Relaxed point defects in Zr5Pt2In4 (Pnnm)

Each is one defect in a periodic cell, named by the atoms that it adds and removes. Nearby atoms may have rearranged, and its site needn't be the most stable one. Unless it was free, the lattice is the bulk crystal's, which may come from another functional.

One In vacancy (In31Pt16Zr40), relaxed in r2SCAN:
87
Lattice="0 7.5689 -7.004 0 15.1378 0 17.411 15.1378 -14.0079" pbc="T T T"
In 16.248 24.967 -19.236
In 16.26 32.534 -19.212
Zr 16.224 27.568 -17.607
Zr 16.153 20.015 -17.513
Zr 13.489 24.476 -17.513
Zr 13.465 32.036 -17.522
Pt 14.032 19.268 -16.024
Pt 14.087 26.834 -16.043
In 16.227 17.369 -15.816
In 11.302 18.432 -15.799
In 16.363 24.997 -15.835
In 11.322 26.001 -15.794
In 14.844 29.759 -15.775
In 14.86 22.232 -15.731
Pt 12.11 23.061 -15.512
Pt 12.104 30.616 -15.515
Zr 9.976 16.215 -14.013
Zr 13.647 17.269 -14.022
Zr 15.949 19.888 -14.018
Zr 12.672 20.691 -14.012
Zr 9.968 23.788 -14.012
Zr 13.693 24.846 -14.022
Zr 15.949 27.461 -14.015
Zr 12.679 28.258 -14.024
Zr 17.385 30.268 -14.011
Pt 12.105 15.483 -12.514
Pt 12.11 23.057 -12.527
In 9.887 13.617 -12.284
In 14.839 14.647 -12.286
In 7.525 16.662 -12.252
In 9.888 21.177 -12.286
In 14.848 22.206 -12.29
In 11.304 18.428 -12.223
In 7.519 24.212 -12.235
In 11.312 25.995 -12.241
Pt 14.04 19.263 -12.018
Pt 14.033 26.838 -12.012
Zr 8.729 11.364 -10.512
Zr 12.485 13.499 -10.506
Zr 7.231 14.167 -10.498
Zr 10.165 16.123 -10.502
Zr 4.864 16.854 -10.505
Zr 8.708 18.924 -10.506
Zr 12.49 21.059 -10.518
Zr 7.226 21.685 -10.507
Zr 10.174 23.685 -10.514
Zr 4.853 24.293 -10.484
Pt 3.382 11 -8.859
Pt 3.369 18.559 -8.939
In 6.106 11.84 -8.815
In 6.074 19.406 -8.819
In 7.529 24.216 -8.772
In 9.884 13.616 -8.725
In 2.577 15.685 -8.71
In 7.499 16.665 -8.747
In 9.884 21.175 -8.734
In 2.578 23.16 -8.648
Pt 5.287 14.787 -8.498
Pt 5.303 22.327 -8.526
Zr 4.85 9.542 -7.009
Zr 1.398 10.425 -6.977
Zr 8.683 11.346 -7.01
Zr 7.405 14.037 -6.992
Zr 0 15.085 -6.96
Zr 4.785 17.119 -6.955
Zr 1.466 17.928 -6.953
Zr 8.684 18.91 -6.993
Zr 3.795 20.56 -6.98
Zr 7.416 21.607 -6.998
Zr 3.723 12.998 -6.944
Pt 5.324 7.214 -5.469
In 2.624 8.083 -5.363
Pt 1.513 12.745 -5.358
Pt 5.292 14.748 -5.446
In 2.554 15.553 -5.327
In 6.034 11.787 -5.202
In 6.11 19.399 -5.165
In 1.196 20.465 -5.216
Pt 3.393 18.563 -4.953
Zr 1.525 10.467 -3.768
Zr 3.689 13.251 -3.567
Zr 3.898 5.809 -3.469
Zr 0.072 7.629 -3.526
Zr 0.067 15.074 -3.538
Zr 1.306 17.807 -3.452
In 1.169 5.332 -1.747
In 1.149 12.838 -1.715
